Relaxed crystal structures

Zn3Ni4O8 (R-3m), relaxed in r2SCAN+U:
{"group": "R-3m", "cell": {"a": 5.945, "c": 14.421}, "sites": [["Ni", "3a", 0, 0, 0], ["Ni", "9d", 0.5, 0, 0.5], ["Zn", "9e", 0.5, 0, 0], ["O", "6c", 0, 0, 0.2494], ["O", "18h", 0.1483, -0.1483, 0.0759]]}

Mg3Ni4O8 (C2/m), relaxed in r2SCAN+U:
{"group": "C2/m", "cell": {"a": 8.32, "b": 8.326, "c": 5.882, "beta": 134.98}, "sites": [["Ni", "2a", 0, 0, 0], ["Ni", "4e", 0.25, 0.25, 0], ["Ni", "2c", 0, 0, 0.5], ["Mg", "4f", 0.25, 0.25, 0.5], ["Mg", "2d", 0, 0.5, 0.5], ["O", "4h", 0, 0.2517, 0.5], ["O", "4g", 0, 0.2261, 0], ["O", "4i", 0.225, 0, -0.001], ["O", "4i", 0.2276, 0, 0.4545]]}
